Relaxed structures: P21/c MoO2(010) on P63/mmc WB2(0001)

4 cells of MoO2(010) on 13 of WB2(0001), with [101] along [7-5-20]; the film is strained by −1.8% and −3.9% in the plane and +3.4% along its normal. The learned potential PET-MAD placed the film on the substrate, for up to three pairs of terminations. DFT then relaxed up to 6 Å on each side of the interface, with the rest of the substrate held and the rest of the film rigid, and the same atoms of each slab alone.

The interface (104 B, 40 Mo, 80 O and 52 W atoms), relaxed in r2SCAN+rVV10:
276
Lattice="-3.0059 10.4126 0 -7.5146 -7.8094 0 0 0 40.32" pbc="T T F"
B -7.514 -6.076 7.114
B -6.01 -5.208 7.127
B -6.011 -3.473 7.114
B -7.513 -2.605 7.127
B -4.507 -2.605 7.127
B -7.514 -0.87 7.114
B -4.508 -0.87 7.114
B -1.502 -0.87 7.114
B -9.016 -0.002 7.127
B -6.01 -0.002 7.127
B -3.004 -0.002 7.127
B -9.017 1.734 7.114
B -6.011 1.734 7.114
B -3.005 1.734 7.114
B -10.519 2.602 7.127
B -7.513 2.602 7.127
B -4.507 2.602 7.127
B -1.501 2.602 7.127
B -7.514 4.337 7.114
B -4.508 4.337 7.114
B -1.502 4.337 7.114
B -6.01 5.205 7.127
B -3.004 5.205 7.127
B -6.011 6.94 7.114
B -3.005 6.94 7.114
B -4.507 7.808 7.127
W -7.511 -4.338 8.693
W -4.506 -4.337 8.693
W -9.014 -1.734 8.693
W -6.009 -1.734 8.693
W -3.003 -1.734 8.693
W -7.511 0.869 8.693
W -4.506 0.869 8.693
W -1.5 0.869 8.693
W -9.014 3.472 8.693
W -6.009 3.472 8.693
W -3.003 3.472 8.693
W -4.506 6.075 8.693
W -3.003 8.678 8.693
B -7.514 -6.075 10.281
B -6.011 -3.472 10.281
B -7.514 -0.868 10.281
B -4.508 -0.869 10.281
B -1.503 -0.868 10.281
B -9.017 1.735 10.281
B -6.011 1.735 10.281
B -3.006 1.735 10.281
B -7.514 4.338 10.281
B -4.508 4.338 10.281
B -1.503 4.338 10.281
B -6.011 6.941 10.281
B -3.006 6.941 10.281
B -7.515 -4.341 10.931
B -4.509 -4.341 10.931
B -9.018 -1.738 10.931
B -6.012 -1.738 10.931
B -3.006 -1.738 10.931
B -7.515 0.865 10.931
B -4.509 0.865 10.931
B -1.503 0.865 10.931
B -9.018 3.468 10.931
B -6.012 3.468 10.931
B -3.006 3.468 10.931
B -4.509 6.071 10.931
B -3.006 8.674 10.931
W -7.515 -6.074 12.492
W -6.012 -3.471 12.492
W -7.515 -0.868 12.492
W -4.509 -0.868 12.492
W -1.503 -0.868 12.492
W -9.018 1.735 12.492
W -6.012 1.735 12.492
W -3.006 1.735 12.492
W -7.515 4.339 12.492
W -4.509 4.339 12.492
W -1.503 4.339 12.492
W -6.012 6.942 12.492
W -3.006 6.942 12.492
B -6.012 -5.206 14.085
B -7.515 -4.339 14.085
B -4.509 -4.339 14.085
B -7.515 -2.603 14.085
B -4.509 -2.603 14.085
B -9.018 -1.735 14.085
B -6.012 -1.735 14.085
B -3.006 -1.735 14.085
B -9.018 0 14.085
B -6.012 0 14.085
B -3.006 0 14.085
B 0 0 14.085
B -7.515 0.868 14.085
B -4.509 0.868 14.085
B -1.503 0.868 14.085
B -7.515 2.603 14.085
B -4.509 2.603 14.085
B -1.503 2.603 14.085
B -9.018 3.471 14.085
B -6.012 3.471 14.085
B -3.006 3.471 14.085
B -6.012 5.206 14.085
B -3.006 5.206 14.085
B -4.509 6.074 14.085
B -4.509 7.809 14.085
B -3.006 8.677 14.085
W -7.529 -6.068 15.7
W -6.015 -3.463 15.705
W -7.515 -0.854 15.67
W -4.505 -0.87 15.724
W -1.517 -0.879 15.652
W -9.017 1.747 15.676
W -6.019 1.736 15.678
W -3.014 1.723 15.671
W -7.53 4.329 15.689
W -4.512 4.326 15.67
W -1.507 4.338 15.691
W -6.008 6.929 15.678
W -2.997 6.937 15.652
B -9.014 -1.714 17.236
B -6.018 3.477 17.241
B -2.992 8.664 17.234
B -4.517 -4.35 17.328
B -7.497 -4.309 17.267
B -2.994 -1.768 17.27
B -6.011 -1.707 17.349
B -1.534 0.844 17.284
B -7.529 0.911 17.273
B -4.502 0.867 17.252
B -3.001 3.439 17.315
B -9.054 3.481 17.288
B -4.472 6.039 17.253
B -7.596 -6.055 17.93
B -1.476 -0.909 17.86
B -7.519 -0.791 17.922
B -3.027 1.691 17.938
B -9.058 1.756 17.918
B -6.009 1.767 17.87
B -7.582 4.336 17.922
B -4.506 4.278 17.898
B -1.535 4.37 17.914
B -5.979 6.841 17.91
B -2.994 6.943 17.867
B -5.99 -3.416 17.975
B -4.489 -0.908 17.959
W -7.571 -4.194 19.445
W -2.824 -1.87 19.435
W -8.975 -1.665 19.416
W -1.59 0.67 19.429
W -4.605 0.873 19.444
W -6.035 3.544 19.419
W -4.386 5.95 19.393
W -2.988 8.6 19.43
W -4.353 -4.456 19.494
W -7.511 1.02 19.454
W -2.966 3.405 19.524
W -9.229 3.522 19.487
W -6.164 -1.585 19.552
O -5.963 1.91 20.681
O -4.188 -2.811 20.816
O -5.13 -0.416 20.996
O -0.283 0.884 20.989
O -1.348 3.383 21.046
O -6.636 4.692 21.1
O -1.921 6.02 21.346
O -2.874 8.504 21.392
Mo -7.048 -5.199 21.812
Mo -7.802 -2.837 21.811
Mo -3.36 -1.016 21.809
Mo -8.536 -0.047 21.772
Mo -9.306 2.296 21.843
Mo -4.782 4.16 21.795
Mo -5.603 6.526 21.786
Mo -4.17 1.294 21.98
O -6.279 -3.623 22.793
O -7.182 -1.137 22.8
O -2.578 0.471 22.831
O -7.758 1.579 22.799
O -3.425 2.936 22.816
O -8.683 4.054 22.795
O -4.055 5.682 22.802
O -4.989 8.137 22.797
O -4.437 -1.633 23.34
O -5.884 3.557 23.342
O -8.143 -5.49 23.414
O -6.81 6.084 23.393
O -5.338 0.875 23.466
O -1.524 4.815 23.531
O -3.069 10.063 23.471
O -9.572 -0.241 23.555
Mo -5.981 -0.864 24.314
Mo -2.197 3.109 24.328
Mo -7.468 4.365 24.259
Mo -3.713 8.311 24.307
Mo -5.171 -3.156 24.36
Mo -1.416 0.803 24.391
Mo -6.695 2.068 24.371
Mo -2.922 6.009 24.37
O -5.824 -4.848 25.282
O -2.072 -0.902 25.301
O -7.327 0.361 25.301
O -3.569 4.308 25.309
O -6.691 -2.361 25.386
O -2.945 1.591 25.394
O -8.197 2.869 25.374
O -4.45 6.801 25.386
O -4.829 -0.388 25.833
O -6.325 4.827 25.823
O -7.719 -6.784 25.947
O -3.957 -2.881 25.915
O -5.462 2.324 25.921
O -1.087 3.516 25.875
O -2.602 8.734 25.871
O -9.227 -1.582 25.959
Mo -7.054 -5.074 26.812
Mo -3.297 -1.169 26.812
Mo -8.557 0.132 26.812
Mo -4.8 4.037 26.812
Mo -7.858 -2.772 26.877
Mo -4.101 1.132 26.877
Mo -9.361 2.434 26.877
Mo -5.604 6.338 26.877
O -7.224 -1.069 27.829
O -3.467 2.835 27.829
O -8.727 4.137 27.829
O -4.97 8.042 27.829
O -6.37 -3.581 27.915
O -2.612 0.324 27.915
O -7.873 1.626 27.915
O -4.115 5.53 27.915
O -4.475 -1.613 28.328
O -0.718 2.291 28.328
O -5.978 3.593 28.328
O -2.221 7.498 28.328
O -5.336 0.886 28.436
O -1.579 4.79 28.436
O -6.839 6.092 28.436
O -3.082 9.997 28.436
Mo -5.979 -0.816 29.304
Mo -2.222 3.088 29.304
Mo -7.482 4.39 29.304
Mo -3.725 8.295 29.304
Mo -5.208 -3.127 29.362
Mo -1.451 0.778 29.362
Mo -6.711 2.079 29.362
Mo -2.954 5.984 29.362
O -5.844 -4.827 30.371
O -6.7 -2.327 30.429
O -2.087 -0.922 30.371
O -7.347 0.379 30.371
O -2.943 1.577 30.429
O -8.203 2.879 30.429
O -3.59 4.284 30.371
O -4.446 6.784 30.429
O -4.055 -2.916 31.029
O -4.884 -0.4 30.959
O -0.298 0.989 31.029
O -5.558 2.29 31.029
O -1.127 3.505 30.959
O -6.387 4.806 30.959
O -1.801 6.195 31.029
O -2.63 8.711 30.959
Mo -7.041 -5.146 31.769
Mo -7.827 -2.727 31.847
Mo -3.283 -1.241 31.769
Mo -8.544 0.06 31.769
Mo -4.07 1.177 31.847
Mo -9.33 2.479 31.847
Mo -4.786 3.965 31.769
Mo -5.573 6.384 31.847
O -6.175 -6.377 32.955
O -2.418 -2.472 32.955
O -7.678 -1.17 32.955
O -3.921 2.734 32.955
O -7.267 -3.915 33.213
O -3.51 -0.01 33.213
O -8.771 1.291 33.213
O -5.013 5.196 33.213

The strained slab of P21/c MoO2(010) alone (40 Mo and 80 O atoms), relaxed in r2SCAN+rVV10:
120
Lattice="-3.0059 10.4126 0 -7.5146 -7.8094 0 0 0 25.92" pbc="T T F"
O -7.093 -6.656 6.756
O -7.866 -4.014 6.757
O -3.335 -2.751 6.757
O -8.597 -1.449 6.756
O -4.11 -0.11 6.758
O -9.369 1.193 6.757
O -4.84 2.455 6.759
O -5.613 5.097 6.758
Mo -7.058 -5.209 8.03
Mo -3.3 -1.304 8.03
Mo -8.561 -0.002 8.03
Mo -4.803 3.902 8.03
Mo -7.897 -2.639 8.095
Mo -4.139 1.266 8.095
Mo -9.4 2.568 8.095
Mo -5.642 6.473 8.095
O -6.25 -3.526 8.725
O -6.965 -1.002 8.668
O -2.494 0.378 8.726
O -7.753 1.68 8.725
O -3.206 2.903 8.667
O -8.468 4.204 8.668
O -3.997 5.584 8.726
O -4.709 8.109 8.667
O -8.169 -5.529 9.454
O -4.412 -1.624 9.453
O -9.672 -0.323 9.454
O -5.323 0.925 9.509
O -5.915 3.582 9.453
O -1.565 4.83 9.509
O -6.825 6.131 9.508
O -3.068 10.036 9.509
Mo -5.245 -3.132 10.501
Mo -5.982 -0.836 10.455
Mo -1.488 0.773 10.502
Mo -6.748 2.075 10.501
Mo -2.225 3.068 10.455
Mo -7.485 4.37 10.455
Mo -2.991 5.979 10.502
Mo -3.728 8.274 10.455
O -5.895 -4.848 11.35
O -2.138 -0.944 11.35
O -7.398 0.358 11.35
O -3.641 4.263 11.35
O -6.776 -2.347 11.452
O -3.019 1.557 11.451
O -8.279 2.859 11.452
O -4.522 6.763 11.452
O -4.882 -0.388 11.939
O -1.125 3.517 11.939
O -6.385 4.818 11.939
O -2.628 8.723 11.939
O -7.779 -6.788 12.011
O -4.022 -2.883 12.011
O -9.282 -1.581 12.011
O -5.525 2.323 12.011
Mo -7.114 -5.079 12.931
Mo -3.357 -1.174 12.931
Mo -8.617 0.127 12.931
Mo -4.86 4.032 12.931
Mo -7.919 -2.778 12.996
Mo -4.161 1.127 12.996
Mo -9.422 2.429 12.996
Mo -5.664 6.333 12.996
O -7.285 -1.075 13.948
O -3.527 2.83 13.948
O -8.788 4.132 13.948
O -5.03 8.036 13.948
O -6.43 -3.586 14.034
O -2.673 0.319 14.034
O -7.933 1.621 14.034
O -4.176 5.525 14.034
O -4.535 -1.618 14.447
O -0.778 2.286 14.447
O -6.038 3.588 14.447
O -2.281 7.493 14.447
O -5.396 0.881 14.555
O -1.639 4.785 14.555
O -6.899 6.087 14.555
O -3.142 9.992 14.555
Mo -6.04 -0.821 15.423
Mo -2.282 3.083 15.423
Mo -7.542 4.385 15.423
Mo -3.785 8.29 15.423
Mo -5.269 -3.132 15.481
Mo -1.511 0.772 15.481
Mo -6.772 2.074 15.481
Mo -3.014 5.979 15.481
O -5.905 -4.832 16.49
O -6.76 -2.333 16.548
O -2.147 -0.927 16.49
O -7.408 0.374 16.49
O -3.003 1.572 16.548
O -8.263 2.874 16.548
O -3.65 4.279 16.49
O -4.506 6.779 16.548
O -4.115 -2.921 17.149
O -4.945 -0.405 17.079
O -0.358 0.984 17.149
O -5.618 2.285 17.149
O -1.187 3.5 17.079
O -6.448 4.801 17.079
O -1.861 6.19 17.149
O -2.69 8.706 17.079
Mo -7.101 -5.151 17.888
Mo -3.344 -1.246 17.888
Mo -8.604 0.055 17.888
Mo -4.847 3.96 17.888
Mo -7.888 -2.732 17.966
Mo -4.13 1.172 17.966
Mo -9.391 2.474 17.966
Mo -5.633 6.379 17.966
O -6.235 -6.382 19.074
O -2.478 -2.477 19.074
O -7.738 -1.175 19.074
O -3.981 2.729 19.074
O -7.328 -3.92 19.332
O -3.571 -0.015 19.332
O -8.831 1.286 19.332
O -5.074 5.191 19.332
